Relaxed crystal structures

AgBaLaTe3 (Cmcm), relaxed in r2SCAN+rVV10:
{"group": "Cmcm", "cell": {"a": 4.611, "b": 15.067, "c": 11.798}, "sites": [["Ba", "4c", 0, 0.247, 0.25], ["La", "4a", 0, 0, 0], ["Ag", "4c", 0, 0.5292, 0.25], ["Te", "4c", 0, 0.9184, 0.25], ["Te", "8f", 0, 0.357, 0.5612]]}

AgBaYTe3 (Cmcm), relaxed in r2SCAN+rVV10:
{"group": "Cmcm", "cell": {"a": 4.505, "b": 14.956, "c": 11.418}, "sites": [["Ba", "4c", 0, 0.2448, 0.25], ["Y", "4a", 0, 0, 0], ["Ag", "4c", 0, 0.5317, 0.25], ["Te", "4c", 0, 0.9203, 0.25], ["Te", "8f", 0, 0.3608, 0.5509]]}

BaLaAuTe3 (Cmcm), relaxed in r2SCAN+rVV10:
{"group": "Cmcm", "cell": {"a": 4.557, "b": 15.03, "c": 11.764}, "sites": [["Ba", "4c", 0, 0.2461, 0.25], ["La", "4a", 0, 0, 0], ["Au", "4c", 0, 0.5335, 0.25], ["Te", "4c", 0, 0.9201, 0.25], ["Te", "8f", 0, 0.3553, 0.5614]]}

SrYCuTe3 (Cmcm), relaxed in r2SCAN+rVV10:
{"group": "Cmcm", "cell": {"a": 4.325, "b": 14.423, "c": 11.306}, "sites": [["Sr", "4c", 0, 0.2459, 0.25], ["Y", "4a", 0, 0, 0], ["Cu", "4c", 0, 0.5298, 0.25], ["Te", "4c", 0, 0.9216, 0.25], ["Te", "8f", 0, 0.3587, 0.5658]]}

SrYAuTe3 (Cmcm), relaxed in r2SCAN+rVV10:
{"group": "Cmcm", "cell": {"a": 4.357, "b": 14.622, "c": 11.35}, "sites": [["Sr", "4c", 0, 0.2361, 0.25], ["Y", "4a", 0, 0, 0], ["Au", "4c", 0, 0.5334, 0.25], ["Te", "4c", 0, 0.912, 0.25], ["Te", "8f", 0, 0.3557, 0.5546]]}

SrLuAuTe3 (Cmcm), relaxed in r2SCAN+rVV10:
{"group": "Cmcm", "cell": {"a": 4.321, "b": 14.53, "c": 11.254}, "sites": [["Sr", "4c", 0, 0.2345, 0.25], ["Lu", "4a", 0, 0, 0], ["Au", "4c", 0, 0.5359, 0.25], ["Te", "4c", 0, 0.9132, 0.25], ["Te", "8f", 0, 0.3576, 0.5499]]}

AgSrLuTe3 (Cmcm), relaxed in r2SCAN+rVV10:
{"group": "Cmcm", "cell": {"a": 4.371, "b": 14.578, "c": 11.231}, "sites": [["Sr", "4c", 0, 0.2393, 0.25], ["Lu", "4a", 0, 0, 0], ["Ag", "4c", 0, 0.53, 0.25], ["Te", "4c", 0, 0.912, 0.25], ["Te", "8f", 0, 0.3587, 0.5512]]}

TlCuZrTe3 (Cmcm), relaxed in r2SCAN+rVV10:
{"group": "Cmcm", "cell": {"a": 4.081, "b": 15.203, "c": 10.798}, "sites": [["Tl", "4c", 0, 0.2468, 0.25], ["Zr", "4a", 0, 0, 0], ["Cu", "4c", 0, 0.5346, 0.25], ["Te", "4c", 0, 0.9281, 0.25], ["Te", "8f", 0, 0.3675, 0.5538]]}

SrPdHfTe3 (Cmcm), relaxed in r2SCAN+rVV10:
{"group": "Cmcm", "cell": {"a": 4.148, "b": 14.409, "c": 10.811}, "sites": [["Sr", "4c", 0, 0.2362, 0.25], ["Hf", "4a", 0, 0, 0], ["Pd", "4c", 0, 0.5393, 0.25], ["Te", "4c", 0, 0.9198, 0.25], ["Te", "8f", 0, 0.3607, 0.5425]]}

BaBiAuTe3 (Cmcm), relaxed in r2SCAN+rVV10:
{"group": "Cmcm", "cell": {"a": 4.573, "b": 14.516, "c": 11.67}, "sites": [["Ba", "4c", 0, 0.2429, 0.25], ["Bi", "4a", 0, 0, 0], ["Au", "4c", 0, 0.5447, 0.25], ["Te", "4c", 0, 0.9258, 0.25], ["Te", "8f", 0, 0.3552, 0.5469]]}

AgSrBiTe3 (Cmcm), relaxed in r2SCAN+rVV10:
{"group": "Cmcm", "cell": {"a": 4.499, "b": 14.459, "c": 11.488}, "sites": [["Sr", "4c", 0, 0.2415, 0.25], ["Bi", "4a", 0, 0, 0], ["Ag", "4c", 0, 0.5333, 0.25], ["Te", "4c", 0, 0.9125, 0.25], ["Te", "8f", 0, 0.3517, 0.5515]]}

SrBiCuTe3 (Cmcm), relaxed in r2SCAN+rVV10:
{"group": "Cmcm", "cell": {"a": 4.407, "b": 14.205, "c": 11.529}, "sites": [["Sr", "4c", 0, 0.2474, 0.25], ["Bi", "4a", 0, 0, 0], ["Cu", "4c", 0, 0.5372, 0.25], ["Te", "4c", 0, 0.9252, 0.25], ["Te", "8f", 0, 0.3539, 0.5626]]}

SrCuScTe3 (Cmcm), relaxed in r2SCAN+rVV10:
{"group": "Cmcm", "cell": {"a": 4.237, "b": 14.27, "c": 10.917}, "sites": [["Sr", "4c", 0, 0.244, 0.25], ["Sc", "4a", 0, 0, 0], ["Cu", "4c", 0, 0.5315, 0.25], ["Te", "4c", 0, 0.9241, 0.25], ["Te", "8f", 0, 0.363, 0.5559]]}
